Relaxed surfaces of Mn3Fe9Si4 (Amm2)

Miller indices refer to the conventional cell with roughly a = 4.5 Å, b = 9.1 Å, c = 9.1 Å. A slab's termination, or an adsorbate's site, needn't be the most stable one. Unless it was free, the lattice is the bulk crystal's, which may come from another functional.

A (142) slab with N added as an adsorbate (36 Fe, 12 Mn, 1 N and 16 Si atoms, net moment 105.1 μB), relaxed in RPBE with the first 32 atoms held:
65
Lattice="7.8527 0 0 -0.0353 12.8872 0 0 0 20.7278" pbc="T T F"
Fe 4.435 1.072 6.009
Fe 0.639 5.299 6.027
Fe 4.299 7.556 5.997
Fe 0.507 11.793 6.013
Mn 3.423 4.877 6.103
Mn 7.384 7.998 6.171
Fe 7.378 1.527 6.281
Fe 3.433 11.355 6.284
Si 1.473 3.058 6.401
Si 5.402 3.277 6.427
Si 1.488 9.603 6.409
Si 5.339 9.798 6.401
Mn 5.901 5.758 6.741
Fe 1.958 0.638 6.829
Fe 1.952 7.095 6.848
Fe 5.849 12.23 6.822
Fe 3.34 2.409 7.735
Fe 7.263 4.013 7.737
Fe 3.321 8.853 7.737
Fe 7.237 10.467 7.731
Mn 5.982 8.046 8.14
Si 0.058 0.015 8.181
Fe 5.955 1.594 8.218
Fe 2.047 4.816 8.179
Si 0.087 6.401 8.213
Si 3.987 6.436 8.19
Mn 1.972 11.267 8.248
Si 3.964 12.88 8.197
Fe 0.731 2.407 8.654
Fe 4.653 4.013 8.653
Mn 0.71 8.855 8.652
Fe 4.634 10.457 8.655
Fe 2.045 0.763 9.547
Fe 6.002 5.652 9.52
Fe 2.06 7.237 9.549
Fe 5.962 12.082 9.551
Si 2.73 3.184 9.98
Si 6.628 9.64 9.977
Si 2.686 9.66 9.991
Mn 4.595 1.551 10.088
Si 6.63 3.206 10.075
Fe 0.767 4.8 10.123
Fe 4.603 8.029 10.07
Mn 0.656 11.286 10.13
Fe 3.385 5.585 10.438
Fe 7.259 0.864 10.529
Fe 7.334 7.276 10.494
Mn 3.322 12.016 10.469
Fe 0.839 2.578 11.403
Fe 4.777 3.969 11.384
Fe 0.825 8.996 11.433
Fe 4.732 10.275 11.386
Si 1.287 0.108 11.799
Si 5.245 6.385 11.752
Si 1.409 6.494 11.8
Si 5.2 12.74 11.803
Fe 3.209 8.188 12.001
Fe 7.059 11.138 12.013
Mn 3.23 1.63 12.098
Mn 7.181 4.84 12.111
Fe 6.186 8.59 12.226
Fe 2.252 10.751 12.239
Fe 2.464 4.208 12.295
Mn 5.942 2.156 12.481
N 4.074 3.067 12.845

A (142) slab with N added as an adsorbate (36 Fe, 12 Mn, 1 N and 16 Si atoms, net moment 106.6 μB), relaxed in RPBE with the first 32 atoms held:
65
Lattice="7.8527 0 0 -0.0353 12.8872 0 0 0 20.7278" pbc="T T F"
Mn 6.248 2.123 5.844
Fe 2.258 4.31 5.996
Fe 6.175 8.572 5.996
Fe 2.22 10.725 5.999
Mn 3.186 1.685 6.088
Mn 7.139 4.786 6.134
Fe 3.231 8.125 6.254
Fe 7.152 11.151 6.273
Si 1.289 0.056 6.432
Si 5.208 6.357 6.418
Si 1.321 6.551 6.412
Si 5.251 12.743 6.41
Fe 0.806 8.996 6.827
Fe 4.741 10.292 6.814
Fe 0.813 2.569 6.872
Fe 4.71 3.86 6.859
Fe 7.304 0.788 7.731
Fe 3.366 5.625 7.732
Fe 7.288 7.231 7.733
Mn 3.345 12.073 7.735
Mn 4.642 1.598 8.138
Si 2.693 3.233 8.206
Si 6.635 3.211 8.189
Fe 0.737 4.813 8.168
Fe 4.682 8.035 8.208
Si 2.722 9.619 8.173
Si 6.622 9.654 8.197
Mn 0.765 11.264 8.247
Fe 2.045 7.232 8.649
Fe 5.956 12.071 8.649
Fe 2.054 0.798 8.655
Fe 5.975 5.628 8.651
Fe 0.701 2.42 9.539
Fe 4.611 10.452 9.531
Fe 4.633 4.017 9.571
Mn 0.718 8.872 9.58
Si 0.081 6.412 9.944
Si 3.997 0.001 9.976
Si 4.024 6.412 10.019
Si 0.043 12.878 9.98
Fe 6.009 1.628 10.074
Fe 2.078 4.795 10.075
Mn 2.075 11.25 10.114
Mn 6.01 8.094 10.152
Fe 3.314 8.786 10.446
Fe 3.308 2.351 10.469
Fe 7.249 4.085 10.471
Fe 7.231 10.533 10.469
Fe 1.942 0.635 11.415
Fe 1.974 7.039 11.361
Fe 5.849 12.265 11.391
Mn 5.871 5.728 11.594
Si 1.416 3.092 11.788
Si 5.369 3.28 11.782
Si 1.51 9.558 11.829
Si 5.334 9.837 11.813
Fe 7.41 1.45 11.983
Fe 3.479 11.408 12.017
Mn 7.386 8.02 12.098
Fe 4.416 1.075 12.213
Mn 3.413 4.857 12.157
Fe 4.305 7.57 12.225
Fe 0.505 11.768 12.22
Fe 0.546 5.357 12.268
N 7.005 6.389 12.88

A (142) slab with N added as an adsorbate (36 Fe, 12 Mn, 1 N and 16 Si atoms, net moment 105.2 μB), relaxed in RPBE with the first 32 atoms held:
65
Lattice="7.8527 0 0 -0.0353 12.8872 0 0 0 20.7278" pbc="T T F"
Mn 6.248 2.123 5.844
Fe 2.258 4.31 5.996
Fe 6.175 8.572 5.996
Fe 2.22 10.725 5.999
Mn 3.186 1.685 6.088
Mn 7.139 4.786 6.134
Fe 3.231 8.125 6.254
Fe 7.152 11.151 6.273
Si 1.289 0.056 6.432
Si 5.208 6.357 6.418
Si 1.321 6.551 6.412
Si 5.251 12.743 6.41
Fe 0.806 8.996 6.827
Fe 4.741 10.292 6.814
Fe 0.813 2.569 6.872
Fe 4.71 3.86 6.859
Fe 7.304 0.788 7.731
Fe 3.366 5.625 7.732
Fe 7.288 7.231 7.733
Mn 3.345 12.073 7.735
Mn 4.642 1.598 8.138
Si 2.693 3.233 8.206
Si 6.635 3.211 8.189
Fe 0.737 4.813 8.168
Fe 4.682 8.035 8.208
Si 2.722 9.619 8.173
Si 6.622 9.654 8.197
Mn 0.765 11.264 8.247
Fe 2.045 7.232 8.649
Fe 5.956 12.071 8.649
Fe 2.054 0.798 8.655
Fe 5.975 5.628 8.651
Fe 0.705 2.414 9.537
Fe 4.615 10.451 9.541
Fe 4.659 3.992 9.56
Mn 0.704 8.879 9.566
Si 4.002 0.002 9.973
Si 0.054 6.402 9.994
Si 4.015 6.413 9.993
Si 0.035 12.876 9.984
Fe 6.01 1.624 10.079
Fe 2.09 4.789 10.055
Mn 2.083 11.258 10.085
Mn 5.958 8.09 10.174
Fe 3.329 2.348 10.452
Fe 7.314 4.069 10.534
Fe 3.298 8.811 10.461
Fe 7.205 10.533 10.474
Fe 1.865 7.19 11.347
Fe 1.949 0.625 11.403
Fe 5.83 12.249 11.404
Mn 5.913 5.771 11.539
Si 1.485 3.04 11.801
Si 5.421 3.301 11.798
Si 1.458 9.638 11.81
Si 5.268 9.783 11.831
Fe 7.417 1.489 11.971
Fe 3.468 11.417 12.014
Mn 3.431 4.813 12.062
Mn 7.351 8.059 12.066
Fe 4.428 1.099 12.21
Fe 0.461 11.816 12.232
Fe 0.863 5.311 12.29
Fe 4.144 7.413 12.295
N 2.613 6.265 12.812

A (142) slab (36 Fe, 12 Mn and 16 Si atoms, net moment 106 μB), relaxed in RPBE with the first 32 atoms held:
64
Lattice="7.8527 0 0 -0.0353 12.8872 0 0 0 20.7278" pbc="T T F"
Fe 4.435 1.072 6.009
Fe 0.639 5.299 6.027
Fe 4.299 7.556 5.997
Fe 0.507 11.793 6.013
Mn 3.423 4.877 6.103
Mn 7.384 7.998 6.171
Fe 7.378 1.527 6.281
Fe 3.433 11.355 6.284
Si 1.473 3.058 6.401
Si 5.402 3.277 6.427
Si 1.488 9.603 6.409
Si 5.339 9.798 6.401
Mn 5.901 5.758 6.741
Fe 1.958 0.638 6.829
Fe 1.952 7.095 6.848
Fe 5.849 12.23 6.822
Fe 3.34 2.409 7.735
Fe 7.263 4.013 7.737
Fe 3.321 8.853 7.737
Fe 7.237 10.467 7.731
Mn 5.982 8.046 8.14
Si 0.058 0.015 8.181
Fe 5.955 1.594 8.218
Fe 2.047 4.816 8.179
Si 0.087 6.401 8.213
Si 3.987 6.436 8.19
Mn 1.972 11.267 8.248
Si 3.964 12.88 8.197
Fe 0.731 2.407 8.654
Fe 4.653 4.013 8.653
Mn 0.71 8.855 8.652
Fe 4.634 10.457 8.655
Fe 5.996 5.648 9.528
Fe 5.969 12.07 9.549
Fe 2.077 0.783 9.556
Fe 2.063 7.243 9.55
Si 2.738 3.18 10.003
Si 6.631 3.222 10.04
Si 6.625 9.641 9.973
Si 2.691 9.661 9.994
Mn 4.643 1.565 10.143
Fe 0.738 4.833 10.107
Fe 4.608 8.011 10.086
Mn 0.664 11.291 10.116
Fe 7.313 0.855 10.438
Fe 3.379 5.563 10.432
Fe 7.307 7.289 10.473
Mn 3.344 12.016 10.472
Fe 0.829 2.59 11.354
Fe 4.717 3.845 11.382
Fe 0.808 9.019 11.415
Fe 4.733 10.267 11.394
Si 1.282 0.107 11.798
Si 5.195 6.324 11.786
Si 1.335 6.576 11.797
Si 5.243 12.717 11.806
Fe 3.194 8.189 11.999
Fe 7.082 11.101 12.012
Mn 7.128 4.79 12.106
Mn 3.189 1.69 12.171
Fe 2.295 4.327 12.218
Fe 6.156 8.548 12.215
Fe 2.233 10.757 12.231
Mn 6.274 2.103 12.385
